Relaxed structures from a DFT study of interstitial Si in Pt2Si (I4/mmm)

They can include metastable forms and reference structures, such as a clean host or a free molecule. Learned potentials proposed many of the starting structures, and made any amorphous part.

A periodic cell (Pt64Si33), relaxed in r2SCAN:
97
Lattice="0 0 -11.9184 -7.8876 7.8876 5.9592 7.8876 7.8876 -5.9592" pbc="T T T"
Si 5.854 5.856 -14.899
Pt 3.948 5.931 -13.381
Pt 1.972 7.89 -13.401
Pt 5.923 7.89 -13.366
Pt 3.948 9.848 -13.381
Si 3.943 3.946 -11.919
Si 3.905 7.889 -11.876
Pt 0 1.966 -10.472
Pt 1.957 3.942 -10.456
Pt 1.958 11.838 -10.457
Pt 0 13.813 -10.472
Pt -0.001 5.917 -10.437
Pt 3.927 5.905 -10.415
Pt -1.959 7.89 -10.41
Pt 1.958 7.889 -10.41
Pt 5.894 7.889 -10.398
Pt -0.001 9.862 -10.437
Pt 3.927 9.874 -10.415
Si 0 0.002 -8.939
Si -2.033 2.035 -8.939
Si 2.033 2.035 -8.939
Si -1.953 5.897 -8.939
Si 1.952 5.897 -8.939
Si 5.895 5.898 -8.939
Si -1.953 9.882 -8.939
Si 1.952 9.882 -8.939
Pt -3.928 5.905 -7.464
Pt 3.927 5.905 -7.464
Pt -1.959 7.889 -7.469
Pt 1.958 7.889 -7.469
Pt 5.894 7.89 -7.481
Pt -3.928 9.874 -7.464
Pt 3.927 9.874 -7.464
Pt 0 1.966 -7.407
Pt -1.959 3.941 -7.422
Pt 1.958 3.942 -7.422
Pt -0.001 5.917 -7.441
Pt 0 9.862 -7.441
Pt -1.958 11.838 -7.422
Pt 1.958 11.838 -7.422
Pt 0 13.813 -7.407
Si -3.944 3.946 -5.96
Si 3.943 3.946 -5.96
Si -3.906 7.89 -6.003
Si -0.001 7.889 -5.96
Si 3.905 7.889 -6.003
Si 0 3.984 -5.916
Si 0 11.795 -5.916
Si -0.001 0.002 -5.835
Pt -1.985 3.962 -4.456
Pt 1.984 3.962 -4.456
Pt -3.949 5.932 -4.497
Pt 0 5.931 -4.451
Pt 3.948 5.931 -4.497
Pt -5.924 7.889 -4.513
Pt -1.973 7.889 -4.478
Pt 1.972 7.889 -4.478
Pt 5.923 7.889 -4.513
Pt -3.949 9.848 -4.497
Pt 0 9.848 -4.451
Pt 3.948 9.848 -4.497
Pt -1.985 11.817 -4.456
Pt 1.984 11.817 -4.456
Pt -0.001 1.995 -4.439
Pt 0 13.784 -4.439
Si -1.992 1.994 -2.98
Si 1.992 1.994 -2.98
Si -5.855 5.856 -2.98
Si -1.993 5.937 -2.98
Si 1.992 5.937 -2.98
Si -1.993 9.842 -2.98
Si 1.992 9.842 -2.98
Pt 0 1.995 -1.521
Pt -1.985 3.962 -1.504
Pt 1.984 3.962 -1.504
Pt -3.949 5.931 -1.463
Pt 0 5.931 -1.509
Pt -1.973 7.889 -1.482
Pt -3.949 9.848 -1.463
Pt -0.001 9.848 -1.509
Pt -1.985 11.817 -1.504
Pt 1.984 11.817 -1.505
Pt 0 13.784 -1.522
Pt -5.924 7.89 -1.447
Si 0 0.002 -0.125
Si -3.944 3.946 -0.001
Si 0 3.984 -0.044
Si -3.906 7.89 0.043
Si 0 7.889 -0.001
Si 0 11.795 -0.044
Pt -1.959 3.941 1.462
Pt -3.928 5.905 1.503
Pt -5.895 7.89 1.52
Pt -3.928 9.874 1.504
Pt -1.958 11.838 1.462
Si -5.896 5.897 2.979
Pt -5.895 7.89 4.438

A periodic cell (Pt64Si33), relaxed in r2SCAN:
97
Lattice="0 0 -11.9184 -7.8876 7.8876 5.9592 7.8876 7.8876 -5.9592" pbc="T T T"
Si 5.915 9.525 -15.076
Pt 4.039 9.92 -13.453
Pt 1.969 3.943 -13.388
Pt 3.949 5.91 -13.399
Pt 5.915 7.846 -13.365
Pt 2.012 7.92 -13.403
Si 0.026 3.929 -11.875
Si 0.027 7.938 -11.924
Si 3.949 7.935 -11.917
Si 0.027 11.823 -11.935
Si 3.887 11.839 -11.89
Pt 0.022 1.915 -10.467
Pt 0.009 5.919 -10.502
Pt 3.962 5.912 -10.472
Pt 1.99 3.92 -10.441
Pt 1.986 7.904 -10.449
Pt 5.915 7.888 -10.415
Pt 0.01 9.873 -10.424
Pt 3.958 9.879 -10.414
Pt 1.975 11.837 -10.404
Pt 0.014 13.769 -10.437
Pt -1.973 3.9 -10.291
Si 2.042 5.92 -9.011
Si -1.972 5.973 -8.995
Si 1.957 1.964 -8.94
Si 5.915 9.764 -8.855
Si -1.973 9.865 -8.944
Si 1.989 9.883 -8.942
Si -1.973 13.784 -8.945
Si 1.95 13.812 -8.905
Si -1.973 3.581 -7.808
Pt -4.035 6.081 -7.69
Pt 0.09 6.08 -7.689
Pt -0.097 2.032 -7.494
Pt 1.934 3.962 -7.476
Pt 3.945 5.884 -7.479
Pt 5.915 7.835 -7.472
Pt -1.972 7.931 -7.469
Pt 2.034 7.932 -7.5
Pt -1.973 11.816 -7.461
Pt -3.962 9.848 -7.448
Pt 0.017 9.848 -7.448
Pt 3.965 9.872 -7.428
Pt 1.974 11.831 -7.429
Pt -0.007 13.798 -7.44
Pt -1.973 5.231 -6.24
Si -0.007 0.048 -5.958
Si 3.915 3.935 -5.975
Si -3.978 7.826 -5.97
Si 0.033 7.826 -5.97
Si 3.896 7.842 -5.996
Si -3.932 11.802 -5.973
Si -0.013 11.802 -5.973
Si 0.055 3.952 -5.932
Si 3.916 11.816 -5.916
Pt 5.915 7.758 -4.628
Pt -0.016 1.991 -4.455
Pt 3.928 5.881 -4.478
Pt -5.905 7.859 -4.469
Pt -1.973 7.852 -4.468
Pt 1.96 7.859 -4.469
Pt -3.942 9.826 -4.483
Pt -0.003 9.826 -4.483
Pt 3.921 9.803 -4.508
Pt -1.973 11.807 -4.489
Pt 1.952 11.808 -4.482
Pt -0.02 13.799 -4.513
Pt 1.967 3.949 -4.445
Pt -3.936 5.902 -4.327
Pt -0.009 5.902 -4.328
Pt -1.973 3.906 -3.995
Si 1.9 13.808 -3.052
Si 1.953 1.995 -2.983
Si -1.973 9.846 -3.001
Si 1.985 9.852 -2.98
Si -1.973 13.763 -3.004
Si 1.992 5.924 -2.946
Si -1.972 5.978 -2.827
Pt -0.022 1.984 -1.468
Pt -5.957 7.92 -1.485
Pt -1.972 7.937 -1.454
Pt -3.965 9.875 -1.509
Pt 0.02 9.876 -1.509
Pt -1.972 11.808 -1.498
Pt 2.009 11.85 -1.517
Pt -0.002 13.771 -1.519
Pt -3.966 5.94 -1.423
Pt 0.021 5.94 -1.423
Pt -1.973 3.956 -1.265
Si -3.972 7.938 -0.006
Pt -3.954 5.919 1.416
Pt -5.932 7.904 1.469
Pt -1.973 7.91 1.454
Pt -3.955 9.873 1.495
Pt -1.972 11.822 1.472
Pt -5.979 7.932 4.419
Si -7.841 7.842 5.923

A periodic cell (Pt64Si33), relaxed in r2SCAN:
97
Lattice="0 0 -11.9184 -7.8876 7.8876 5.9592 7.8876 7.8876 -5.9592" pbc="T T T"
Pt 5.909 7.915 -16.364
Si 5.914 5.932 -14.891
Pt 3.961 5.906 -13.411
Pt 5.904 7.906 -13.388
Pt 3.812 9.764 -13.254
Si -0.019 0.026 -11.9
Si 3.932 7.82 -11.882
Si -0.002 11.838 -11.911
Si 3.773 11.722 -11.82
Pt 0.045 5.913 -10.508
Pt -0.018 1.996 -10.423
Pt 1.975 3.943 -10.43
Pt 3.946 5.897 -10.407
Pt 1.97 7.883 -10.424
Pt 5.923 7.859 -10.432
Pt 3.937 9.829 -10.351
Pt -0.01 9.852 -10.438
Pt -1.968 11.829 -10.417
Pt -0.02 13.82 -10.422
Pt 1.922 11.829 -10.344
Si -1.881 5.971 -9.142
Si 5.928 9.808 -8.966
Si -1.944 1.986 -8.876
Si 1.933 1.983 -8.918
Si 1.967 5.92 -8.947
Si -1.975 9.825 -8.937
Si 1.925 9.82 -8.914
Si 1.912 13.821 -8.904
Pt -3.154 4.008 -8.591
Pt 1.985 3.96 -7.462
Pt 3.93 9.838 -7.484
Pt -3.929 9.853 -7.463
Pt -1.965 11.823 -7.453
Pt 1.926 11.816 -7.452
Pt -0.002 1.982 -7.432
Pt -0.018 5.91 -7.399
Pt 3.954 5.921 -7.445
Pt -2.023 7.828 -7.445
Pt 1.963 7.866 -7.442
Pt 5.923 7.886 -7.448
Pt -0.034 9.832 -7.438
Pt -0.023 13.807 -7.424
Pt -4.144 5.981 -7.061
Si -2.03 4.906 -6.775
Si 3.896 11.813 -6.076
Si 3.954 7.891 -5.961
Si -3.93 11.823 -5.959
Si 0.094 3.877 -5.947
Si -0.009 7.911 -5.945
Si -3.97 8.013 -5.874
Si -0.009 11.829 -5.94
Pt -1.987 3.983 -4.553
Pt 0.002 1.952 -4.474
Pt 1.994 3.941 -4.47
Pt 0.026 5.936 -4.455
Pt 3.96 5.921 -4.475
Pt 1.99 7.9 -4.477
Pt 0.02 9.875 -4.457
Pt 3.965 9.885 -4.536
Pt -1.962 11.837 -4.458
Pt 1.997 11.841 -4.481
Pt 0.026 13.801 -4.452
Pt -5.942 7.916 -4.43
Pt -1.968 7.925 -4.435
Pt -3.95 9.898 -4.408
Pt -3.984 5.946 -4.323
Si -1.954 5.949 -2.995
Si 1.999 5.922 -2.997
Si 2.008 9.836 -2.984
Si -1.956 9.889 -2.959
Si -1.95 13.797 -2.968
Pt -1.968 3.922 -1.687
Pt 0 1.977 -1.525
Pt 2.019 3.934 -1.543
Pt -3.941 5.9 -1.529
Pt -0.002 5.89 -1.534
Pt 1.936 7.823 -1.487
Pt -5.905 7.874 -1.485
Pt -1.972 7.89 -1.502
Pt 0.005 9.847 -1.5
Pt -3.948 9.871 -1.485
Pt -1.958 11.84 -1.474
Pt 1.915 11.823 -1.5
Pt 0.01 13.822 -1.488
Si 0.117 3.922 -0.103
Si -7.884 7.886 -0.007
Si -3.954 7.898 -0.033
Si 0.006 7.89 -0.028
Si -3.929 11.842 -0.002
Pt -1.911 3.954 1.043
Pt -3.938 5.914 1.359
Pt -1.969 7.909 1.423
Pt -5.904 7.883 1.476
Pt -3.934 9.861 1.469
Si -5.839 5.956 2.992
Si -5.902 9.833 2.959
Pt -5.959 7.94 4.497

A periodic cell (Pt64Si33), relaxed in r2SCAN:
97
Lattice="0 0 -11.9184 -7.8876 7.8876 5.9592 7.8876 7.8876 -5.9592" pbc="T T T"
Pt 5.916 7.857 -16.349
Pt 5.917 7.902 -13.451
Pt 3.921 9.866 -13.451
Pt 3.945 5.908 -13.416
Pt 1.938 11.828 -13.376
Si 3.948 7.898 -11.954
Si 3.927 11.829 -11.951
Si 3.935 3.937 -11.918
Si 0.04 7.854 -11.902
Si -0.021 11.806 -11.891
Si 0.01 15.751 -11.889
Si 0.224 4.111 -11.807
Pt 5.916 7.865 -10.496
Pt 3.974 9.884 -10.47
Pt -0.034 1.99 -10.438
Pt 3.973 5.917 -10.441
Pt -1.971 7.884 -10.419
Pt 2.066 7.942 -10.405
Pt 0.02 9.839 -10.417
Pt -1.971 11.81 -10.402
Pt 1.976 11.828 -10.444
Pt 0.003 13.791 -10.406
Pt 2.034 3.953 -10.317
Pt 0.148 6.073 -10.23
Si -1.971 5.787 -8.985
Si 5.916 9.753 -9.039
Si -1.971 2.043 -8.909
Si 2.081 5.955 -8.864
Si -1.971 9.838 -8.94
Si 2.029 9.874 -8.936
Si -1.971 13.776 -8.921
Pt 0.024 1.978 -7.492
Pt -1.971 3.952 -7.451
Pt -1.971 7.858 -7.497
Pt -3.952 9.861 -7.47
Pt 0.01 9.861 -7.47
Pt 1.972 11.832 -7.473
Pt 0.001 13.796 -7.457
Pt 2.007 3.941 -7.417
Pt -3.965 5.92 -7.41
Pt 0.023 5.92 -7.41
Pt 3.979 5.91 -7.401
Pt -5.943 7.915 -7.421
Pt 2.001 7.916 -7.421
Pt 5.917 7.877 -7.434
Pt 3.986 9.877 -7.378
Pt -1.971 11.816 -7.442
Si -0.003 0.01 -5.995
Si 0.019 3.941 -5.992
Si -3.943 7.914 -5.985
Si 0 7.914 -5.986
Si 0.01 11.825 -5.959
Si 3.935 7.863 -5.93
Si 3.721 11.999 -5.848
Pt -1.971 3.966 -4.603
Pt -0.029 1.996 -4.511
Pt 1.969 3.94 -4.485
Pt -3.951 5.93 -4.527
Pt 0.009 5.93 -4.527
Pt -5.909 7.898 -4.464
Pt -1.971 7.914 -4.527
Pt 1.966 7.898 -4.465
Pt -3.929 9.856 -4.47
Pt -0.013 9.856 -4.47
Pt 3.979 9.877 -4.479
Pt -1.971 11.818 -4.476
Pt -0.028 13.805 -4.482
Pt 3.942 5.903 -4.447
Pt 1.911 11.841 -4.357
Si -1.971 5.995 -3.089
Si 1.917 1.986 -2.977
Si -5.904 5.918 -2.999
Si 1.961 5.918 -2.999
Si -5.874 9.836 -2.957
Si -1.971 9.843 -2.964
Si 1.932 9.836 -2.957
Si -1.971 13.792 -2.982
Si 1.864 13.843 -2.905
Pt -1.971 3.903 -1.91
Pt -3.935 5.908 -1.572
Pt -0.007 5.909 -1.571
Pt 1.974 3.945 -1.514
Pt -5.911 7.871 -1.488
Pt -1.971 7.868 -1.471
Pt 1.969 7.871 -1.488
Pt -3.931 9.836 -1.461
Pt -0.011 9.836 -1.461
Pt -1.971 11.813 -1.474
Pt -0.04 1.989 -1.418
Pt -0.034 13.797 -1.442
Si -3.983 7.854 0.017
Si -3.922 11.805 0.027
Si -1.971 2.74 0.317
Pt -1.972 5.08 0.459
Pt -6.008 7.942 1.513
Pt -3.962 9.839 1.501
Pt -4.09 6.073 1.689

A periodic cell (Pt64Si33), relaxed in r2SCAN:
97
Lattice="0 0 -11.9184 -7.8876 7.8876 5.9592 7.8876 7.8876 -5.9592" pbc="T T T"
Si 5.845 9.755 -14.919
Pt 1.97 3.933 -13.403
Pt 3.951 5.91 -13.42
Pt 5.927 7.865 -13.403
Pt 3.951 9.852 -13.432
Si 3.953 11.795 -11.988
Si 0.03 3.915 -11.91
Si 3.951 7.917 -11.946
Si 0.003 15.738 -11.908
Pt 0.026 5.946 -10.582
Pt 0.016 1.935 -10.45
Pt 2.004 3.93 -10.469
Pt 3.978 5.911 -10.497
Pt 1.996 7.904 -10.475
Pt 1.995 11.828 -10.459
Pt -1.938 3.949 -10.352
Pt 5.91 7.874 -10.435
Pt 0.013 9.87 -10.442
Pt 3.963 9.868 -10.441
Pt 0.001 13.777 -10.43
Si 2.092 5.931 -9.031
Si -2.084 6.078 -9.048
Si -1.969 9.851 -8.953
Si 1.994 9.868 -8.964
Si -1.965 13.778 -8.944
Si 1.969 13.783 -8.943
Si 5.89 9.732 -8.843
Si -1.022 3.99 -8.126
Pt 0.06 6.102 -7.844
Pt -4.042 6.038 -7.615
Pt -0.011 1.981 -7.506
Pt 1.909 3.985 -7.46
Pt 2.019 7.92 -7.483
Pt 0.015 9.838 -7.458
Pt -1.968 11.807 -7.472
Pt 1.965 11.814 -7.457
Pt 0.001 13.784 -7.46
Pt 3.933 5.891 -7.442
Pt 5.902 7.83 -7.403
Pt -1.984 7.934 -7.446
Pt -3.96 9.844 -7.445
Pt 3.944 9.848 -7.421
Pt -1.914 5.12 -6.31
Si 3.905 3.937 -5.968
Si -3.972 7.839 -5.963
Si 0.035 7.8 -5.979
Si -3.919 11.805 -5.987
Si -0.011 11.799 -5.978
Si 0 15.77 -5.958
Si 3.913 7.862 -5.946
Si 3.888 11.808 -5.939
Si 0.052 3.845 -5.764
Pt 3.941 5.895 -4.456
Pt -5.907 7.859 -4.469
Pt -1.967 7.852 -4.465
Pt 1.963 7.866 -4.463
Pt 5.909 7.855 -4.477
Pt -3.933 9.829 -4.49
Pt -0.007 9.823 -4.494
Pt 3.92 9.847 -4.473
Pt -1.97 11.811 -4.488
Pt 1.939 11.814 -4.474
Pt -0.023 13.791 -4.499
Pt -0.007 1.917 -4.398
Pt 1.989 3.931 -4.41
Pt -3.923 5.884 -4.407
Pt -0.006 5.9 -4.345
Pt -1.966 3.872 -4.029
Si 1.978 5.916 -2.954
Si 1.966 9.846 -2.98
Si -5.897 9.859 -3.001
Si -1.979 9.858 -3.006
Si -1.985 13.779 -2.987
Si 1.9 13.805 -3.024
Si -1.994 5.953 -2.869
Pt -0.029 1.964 -1.453
Pt -3.97 5.92 -1.462
Pt -0.019 5.902 -1.457
Pt -5.942 7.887 -1.504
Pt -1.991 7.924 -1.495
Pt 1.955 7.867 -1.502
Pt -3.975 9.883 -1.509
Pt 0 9.872 -1.522
Pt -1.984 11.814 -1.493
Pt 1.987 11.834 -1.518
Pt -0.014 13.775 -1.494
Pt -1.998 3.929 -1.3
Si -3.988 7.926 -0.032
Si 0.014 7.938 -0.043
Si 0.013 11.823 -0.014
Pt -3.979 5.913 1.403
Pt -1.979 7.928 1.396
Pt -5.925 7.88 1.477
Pt -3.956 9.859 1.492
Pt -1.979 11.817 1.471
Si -5.918 9.843 3
Pt -5.985 7.913 4.459

A periodic cell (Pt64Si33), relaxed in r2SCAN:
97
Lattice="0 0 -11.9184 -7.8876 7.8876 5.9592 7.8876 7.8876 -5.9592" pbc="T T T"
Si 5.912 6.048 -14.9
Si 5.134 9.082 -14.9
Pt 3.945 5.916 -13.381
Pt 1.969 7.892 -13.381
Pt 1.987 11.817 -13.383
Pt 5.903 7.825 -13.113
Pt 3.878 9.85 -13.112
Si 3.886 7.833 -11.792
Pt 0.066 1.988 -10.728
Pt 1.975 3.946 -10.46
Pt -0.002 5.922 -10.46
Pt -0.019 13.822 -10.456
Pt 3.933 5.886 -10.394
Pt -1.971 7.867 -10.411
Pt 1.938 7.88 -10.394
Pt -0.025 9.865 -10.435
Pt -1.973 11.858 -10.411
Pt 1.928 11.859 -10.394
Pt 5.922 7.867 -10.335
Pt 3.919 9.87 -10.335
Si 1.843 1.978 -8.941
Si -1.189 2.758 -8.941
Si -1.969 5.79 -8.94
Si 1.925 5.873 -8.94
Si -1.972 9.863 -8.941
Si 1.908 9.868 -8.94
Pt 3.933 5.886 -7.487
Pt -1.971 7.868 -7.47
Pt 1.938 7.88 -7.487
Pt 5.922 7.866 -7.546
Pt 3.919 9.87 -7.546
Pt -1.973 11.858 -7.47
Pt 1.928 11.859 -7.487
Pt 1.975 3.946 -7.421
Pt -3.926 5.904 -7.424
Pt -0.002 5.922 -7.421
Pt -3.919 9.861 -7.446
Pt -0.025 9.865 -7.446
Pt -0.018 13.822 -7.424
Pt 0.066 1.988 -7.153
Pt -1.96 4.013 -7.153
Si 3.886 7.833 -6.089
Si -3.931 7.903 -5.961
Si -0.016 7.907 -5.961
Si -3.928 11.819 -5.961
Si -0.013 11.822 -5.961
Si -4.004 4.007 -5.842
Si 0.057 4.005 -5.833
Pt 5.903 7.825 -4.768
Pt 3.878 9.851 -4.769
Pt 3.945 5.916 -4.5
Pt -5.931 7.909 -4.498
Pt -1.974 7.916 -4.476
Pt 1.969 7.892 -4.5
Pt -3.968 9.864 -4.452
Pt 0.023 9.862 -4.451
Pt -1.97 11.81 -4.476
Pt 1.987 11.817 -4.497
Pt 0.024 1.968 -4.376
Pt -1.979 3.972 -4.376
Pt 2.005 3.958 -4.434
Pt -3.969 5.962 -4.434
Pt 0.01 5.953 -4.434
Pt 0.024 13.763 -4.435
Si -1.972 1.975 -2.981
Si -5.976 5.979 -2.981
Si -1.978 5.982 -2.981
Si 2.018 5.965 -2.981
Si -1.972 9.863 -2.981
Si 2.101 9.86 -2.981
Si -1.967 13.744 -2.981
Pt 0.024 1.968 -1.587
Pt -1.979 3.972 -1.586
Pt 2.005 3.958 -1.528
Pt -3.969 5.962 -1.528
Pt 0.01 5.953 -1.528
Pt -5.931 7.909 -1.465
Pt -1.974 7.916 -1.487
Pt -3.967 9.864 -1.511
Pt 0.023 9.862 -1.511
Pt -1.97 11.81 -1.487
Pt 0.024 13.763 -1.528
Si -4.004 4.007 -0.12
Si 0.057 4.005 -0.13
Si -3.932 7.904 -0.002
Si -0.016 7.907 -0.002
Si -3.928 11.819 -0.002
Si -0.013 11.822 -0.002
Si -7.828 7.831 0.117
Pt -1.96 4.013 1.191
Pt -3.926 5.904 1.462
Pt -5.873 7.866 1.525
Pt -3.919 9.861 1.484
Si -5.856 5.859 2.978
Si -5.853 9.858 2.978
Pt -5.872 7.867 4.431
Si -7.829 7.831 5.839

A periodic cell (Pt64Si33), relaxed in r2SCAN:
97
Lattice="0 0 -11.9184 -7.8876 7.8876 5.9592 7.8876 7.8876 -5.9592" pbc="T T T"
Pt 5.948 7.887 -16.37
Pt 1.991 3.96 -13.396
Pt 3.964 5.918 -13.423
Pt 5.948 7.887 -13.418
Pt 3.963 9.854 -13.435
Si 3.963 7.865 -11.958
Si 0.058 3.96 -11.871
Si 0.02 7.903 -11.915
Pt 2.006 7.908 -10.452
Pt 5.922 7.908 -10.452
Pt 0.024 9.889 -10.452
Pt 3.964 9.883 -10.467
Pt 1.999 11.847 -10.467
Pt 0.024 13.805 -10.452
Pt 0.036 1.975 -10.41
Pt -1.931 3.96 -10.393
Pt 2.006 3.96 -10.406
Pt 0.036 5.944 -10.41
Pt 3.963 5.933 -10.433
Pt -1.939 7.92 -10.411
Pt -1.951 11.847 -10.433
Si -1.932 1.968 -8.935
Si -1.932 5.952 -8.935
Si 2.011 5.952 -8.935
Si 5.916 5.952 -8.935
Si 1.931 9.815 -8.935
Si -1.931 9.895 -8.935
Si -1.932 13.8 -8.935
Pt 0.036 1.975 -7.459
Pt -1.931 3.96 -7.476
Pt 2.006 3.96 -7.464
Pt 0.036 5.944 -7.459
Pt -3.924 5.953 -7.476
Pt -1.939 7.92 -7.459
Pt -3.924 9.889 -7.464
Pt 3.964 5.933 -7.437
Pt 2.005 7.908 -7.418
Pt 5.922 7.908 -7.418
Pt 0.024 9.889 -7.418
Pt 3.964 9.883 -7.402
Pt -1.951 11.847 -7.437
Pt 1.999 11.847 -7.402
Pt 0.024 13.805 -7.418
Si -3.924 3.96 -6.08
Si 0.058 3.96 -5.999
Si -7.868 7.903 -5.955
Si -3.924 7.942 -5.999
Si 0.02 7.903 -5.955
Si -3.924 11.847 -5.955
Si 3.964 7.865 -5.912
Si -0.019 11.847 -5.912
Pt 0.015 2.002 -4.493
Pt -1.96 3.96 -4.509
Pt 1.991 3.959 -4.474
Pt -3.924 5.924 -4.509
Pt 0.016 5.918 -4.493
Pt -5.882 7.899 -4.493
Pt -1.966 7.899 -4.493
Pt 1.979 7.887 -4.451
Pt -3.924 9.874 -4.474
Pt 0.003 9.863 -4.451
Pt 0.003 13.832 -4.452
Pt 3.964 5.918 -4.447
Pt 3.963 9.854 -4.435
Pt -1.966 11.847 -4.446
Pt 1.97 11.847 -4.435
Si -1.891 1.927 -2.975
Si 1.971 2.007 -2.976
Si -3.924 3.96 -2.975
Si 1.971 5.912 -2.976
Si -5.957 5.993 -2.976
Si -1.891 5.992 -2.975
Si -5.876 9.855 -2.976
Si -1.972 9.855 -2.976
Si 1.972 9.855 -2.976
Pt 0.016 2.002 -1.458
Pt 0.016 5.918 -1.458
Pt -5.882 7.899 -1.459
Pt -1.966 7.899 -1.458
Pt 1.979 7.887 -1.5
Pt -3.924 9.874 -1.478
Pt 0.003 9.863 -1.5
Pt -1.966 11.847 -1.505
Pt 1.97 11.847 -1.517
Pt 0.003 13.832 -1.5
Pt -1.96 3.96 -1.442
Pt -3.924 5.924 -1.443
Si -7.868 7.903 0.004
Si -3.924 7.942 0.047
Si -3.924 11.847 0.004
Si -0.018 11.847 -0.04
Si -3.924 3.96 0.129
Pt -3.924 5.953 1.525
Pt -5.909 7.92 1.508
Pt -3.924 9.889 1.513
Si -5.916 5.952 2.983
Pt -5.909 7.92 4.459

A periodic cell (Pt64Si33), relaxed in r2SCAN:
97
Lattice="0 0 -11.9184 -7.8876 7.8876 5.9592 7.8876 7.8876 -5.9592" pbc="T T T"
Pt 5.912 7.92 -16.359
Pt 3.927 5.924 -13.407
Pt 5.912 7.891 -13.391
Pt 3.919 9.884 -13.391
Si 3.919 3.949 -11.932
Si 0.057 4.029 -11.932
Si 3.92 7.892 -11.932
Pt 3.927 5.924 -10.456
Pt 1.952 7.9 -10.456
Pt 5.912 7.891 -10.473
Pt -0.018 9.884 -10.461
Pt 3.919 9.884 -10.473
Pt 1.952 11.869 -10.456
Pt -0.011 1.997 -10.399
Pt -1.976 3.961 -10.399
Pt 1.964 3.955 -10.415
Pt -0.018 5.936 -10.415
Pt -0.018 13.832 -10.415
Si 1.968 5.94 -8.952
Si -1.976 9.884 -8.952
Si 1.93 9.884 -8.995
Si -1.976 5.979 -8.909
Si -1.976 13.79 -8.909
Si -1.976 1.997 -8.828
Pt 3.954 5.945 -7.49
Pt 1.973 7.926 -7.49
Pt 5.912 7.92 -7.505
Pt -3.948 9.884 -7.471
Pt -0.003 9.884 -7.471
Pt 3.948 9.884 -7.505
Pt 1.973 11.842 -7.489
Pt 0.018 1.996 -7.431
Pt -1.976 3.99 -7.431
Pt 1.985 3.981 -7.448
Pt -3.96 5.957 -7.448
Pt 0.009 5.957 -7.448
Pt -1.976 7.926 -7.443
Pt -1.976 11.842 -7.443
Pt 0.009 13.812 -7.448
Si -3.968 3.989 -5.973
Si 0.016 3.989 -5.973
Si 3.959 3.989 -5.972
Si -7.83 7.851 -5.973
Si -3.968 7.932 -5.973
Si 0.017 7.932 -5.973
Si 3.879 7.851 -5.973
Si 0.017 11.837 -5.973
Pt 0.018 1.997 -4.514
Pt -1.976 3.99 -4.514
Pt 1.984 3.981 -4.497
Pt 3.954 5.945 -4.455
Pt -3.96 5.957 -4.497
Pt 0.009 5.957 -4.497
Pt -5.924 7.926 -4.455
Pt -1.976 7.926 -4.502
Pt 1.972 7.926 -4.455
Pt -3.949 9.884 -4.475
Pt -0.003 9.884 -4.474
Pt -1.976 11.842 -4.502
Pt 1.973 11.842 -4.455
Pt 0.009 13.812 -4.497
Pt 3.947 9.884 -4.44
Si -1.976 1.996 -3.118
Si -5.92 5.94 -2.993
Si 1.968 5.94 -2.993
Si -1.976 5.979 -3.037
Si -1.976 9.884 -2.993
Si -1.976 13.79 -3.036
Si -5.881 9.884 -2.949
Si 1.93 9.884 -2.949
Pt -0.012 1.997 -1.546
Pt -1.976 3.961 -1.547
Pt 1.964 3.955 -1.53
Pt -3.934 5.936 -1.531
Pt -0.018 5.936 -1.53
Pt -5.903 7.9 -1.489
Pt -1.976 7.911 -1.511
Pt 1.952 7.9 -1.489
Pt -3.934 9.884 -1.484
Pt -0.018 9.884 -1.484
Pt -1.976 11.857 -1.511
Pt 1.952 11.869 -1.489
Pt -0.018 13.832 -1.53
Si -1.976 1.997 -0.013
Si -4.008 4.03 -0.013
Si -7.871 7.892 -0.013
Si -3.928 7.892 -0.013
Si -0.023 7.892 -0.013
Si -0.023 11.877 -0.013
Pt -3.934 5.936 1.504
Pt -5.903 7.9 1.462
Pt -1.976 7.911 1.485
Pt -3.934 9.884 1.457
Pt -1.976 11.857 1.485
Si -5.881 9.884 2.923
Si -5.92 5.94 2.966
Pt -5.924 7.926 4.428
